Relaxed structures: Fm-3m Pt(100) on Pnma CaSnO3(010)

4 cells of Pt(100) on 1 of CaSnO3(010), with [01-1] along [001]; the film is strained by +2.1% and −1.0% in the plane and −0.9% along its normal. The learned potential PET-MAD placed the film on the substrate, for up to three pairs of terminations. DFT then relaxed up to 6 Å on each side of the interface, with the rest of the substrate held and the rest of the film rigid, and the same atoms of each slab alone.

The interface (Ca10O30Pt24Sn10), relaxed in r2SCAN+rVV10:
74
Lattice="5.5101 0 0 0 5.6828 0 0 0 43.2" pbc="T T F"
O 3.226 2.615 6.699
O 5.038 5.455 6.701
Ca 2.883 0.353 6.889
Ca 5.385 3.196 6.889
O 1.038 1.751 8.265
O 1.718 4.591 8.266
Sn 0.018 0.011 8.657
Sn 2.738 2.852 8.656
O 3.804 1.102 9.078
O 4.463 3.944 9.078
O 0.571 0.222 10.632
Ca 5.439 2.531 10.645
O 2.184 3.063 10.631
Ca 2.826 5.372 10.645
O 3.842 1.141 12.174
O 4.423 3.982 12.174
Sn 0 0 12.6
Sn 2.755 2.841 12.6
O 1.087 1.7 13.025
O 1.668 4.542 13.025
Ca 2.678 0.306 14.571
O 3.325 2.624 14.571
Ca 0.077 3.147 14.571
O 4.94 5.465 14.571
O 1.087 1.7 16.117
O 1.668 4.542 16.117
Sn 0 0 16.542
Sn 2.755 2.841 16.542
O 3.842 1.141 16.968
O 4.423 3.982 16.968
O 0.57 0.218 18.514
Ca 5.433 2.535 18.514
O 2.185 3.059 18.514
Ca 2.832 5.377 18.514
O 3.844 1.141 20.061
O 4.421 3.982 20.061
Sn 2.757 2.84 20.48
Sn 5.508 5.681 20.479
O 1.09 1.697 20.877
O 1.665 4.539 20.877
Ca 2.667 0.301 22.419
Ca 0.087 3.143 22.419
O 3.353 2.614 22.461
O 4.911 5.456 22.461
O 1.127 1.627 23.823
O 1.627 4.468 23.823
Sn 0.037 0.007 24.393
Sn 2.717 2.848 24.393
O 3.596 0.923 24.753
O 4.668 3.763 24.753
Pt 2.804 0.541 26.672
Pt 5.458 3.383 26.672
Pt 0.053 0.638 26.919
Pt 2.699 3.479 26.919
Pt 4.107 2.096 28.795
Pt 1.329 2.172 28.766
Pt 4.155 4.938 28.795
Pt 1.423 5.013 28.766
Pt 0.004 0.737 30.721
Pt 2.753 0.738 30.736
Pt 2.748 3.578 30.721
Pt 5.509 3.58 30.736
Pt 1.376 2.157 32.668
Pt 4.131 2.157 32.668
Pt 1.376 4.999 32.668
Pt 4.131 4.999 32.668
Pt -0.001 0.737 34.611
Pt 2.755 0.737 34.611
Pt -0.001 3.578 34.611
Pt 2.755 3.578 34.611
Pt 1.378 2.16 36.505
Pt 4.133 2.16 36.505
Pt 1.378 5.001 36.505
Pt 4.133 5.001 36.505

The strained slab of Fm-3m Pt(100) alone (Pt24), relaxed in r2SCAN+rVV10:
24
Lattice="5.5101 0 0 0 5.6828 0 0 0 23.04" pbc="T T F"
Pt 2.752 0.717 6.716
Pt 5.507 0.717 6.716
Pt 2.752 3.557 6.716
Pt 5.507 3.557 6.716
Pt 1.375 2.137 8.616
Pt 4.13 2.137 8.615
Pt 1.375 4.978 8.615
Pt 4.13 4.978 8.615
Pt 2.752 0.715 10.546
Pt 5.507 0.715 10.546
Pt 2.752 3.557 10.546
Pt 5.507 3.557 10.546
Pt 1.374 2.136 12.489
Pt 4.129 2.136 12.489
Pt 1.374 4.977 12.489
Pt 4.129 4.977 12.489
Pt 2.753 0.715 14.431
Pt 5.508 0.715 14.431
Pt 2.753 3.556 14.431
Pt 5.508 3.556 14.431
Pt 1.377 2.138 16.326
Pt 4.131 2.138 16.326
Pt 1.377 4.979 16.326
Pt 4.131 4.979 16.326

The interface (Ca10O30Pt24Sn10), relaxed in r2SCAN+rVV10:
74
Lattice="5.5101 0 0 0 5.6828 0 0 0 43.2" pbc="T T F"
O 3.768 1.106 6.538
O 4.495 3.949 6.537
Sn 5.419 0.029 6.949
Sn 2.847 2.871 6.948
O 1.173 1.613 7.287
O 1.582 4.454 7.288
Ca 2.654 0.288 8.82
Ca 0.101 3.129 8.82
O 3.332 2.624 8.902
O 4.933 5.465 8.903
O 1.091 1.69 10.406
O 1.663 4.531 10.407
Sn 2.755 2.835 10.861
Sn 0 5.676 10.862
O 3.842 1.141 11.284
O 4.423 3.982 11.284
O 0.57 0.218 12.83
Ca 5.433 2.535 12.83
O 2.185 3.059 12.83
Ca 2.832 5.377 12.83
O 3.842 1.141 14.376
O 4.423 3.982 14.376
Sn 0 0 14.802
Sn 2.755 2.841 14.802
O 1.087 1.7 15.227
O 1.668 4.542 15.227
Ca 2.678 0.306 16.773
O 3.325 2.624 16.773
Ca 0.077 3.147 16.773
O 4.94 5.465 16.773
O 1.087 1.7 18.319
O 1.668 4.542 18.319
Sn 0 0 18.744
Sn 2.755 2.841 18.744
O 3.842 1.141 19.17
O 4.423 3.982 19.17
O 0.57 0.218 20.71
Ca 5.436 2.533 20.7
O 2.188 3.059 20.71
Ca 2.832 5.375 20.701
O 3.837 1.129 22.273
O 4.434 3.97 22.273
Sn 0.021 0.005 22.682
Sn 2.74 2.846 22.681
O 1.075 1.711 23.073
O 1.687 4.552 23.072
Ca 2.797 0.329 24.489
Ca 5.473 3.171 24.488
O 3.259 2.587 24.651
O 5.016 5.431 24.653
Pt 2.761 2.682 26.749
Pt 0.052 5.526 26.742
Pt 0.022 2.553 27.147
Pt 2.792 5.393 27.149
Pt 1.385 1.081 28.917
Pt 4.145 1.116 28.94
Pt 1.423 3.925 28.918
Pt 4.174 3.955 28.941
Pt 0.029 2.501 30.86
Pt 2.777 2.502 30.892
Pt 0.033 5.344 30.892
Pt 2.781 5.343 30.86
Pt 1.406 1.083 32.821
Pt 4.161 1.083 32.821
Pt 1.406 3.924 32.821
Pt 4.161 3.924 32.821
Pt 0.029 2.503 34.763
Pt 2.784 2.503 34.763
Pt 0.029 5.345 34.763
Pt 2.784 5.345 34.763
Pt 1.408 1.085 36.658
Pt 4.163 1.085 36.658
Pt 1.408 3.926 36.658
Pt 4.163 3.926 36.658
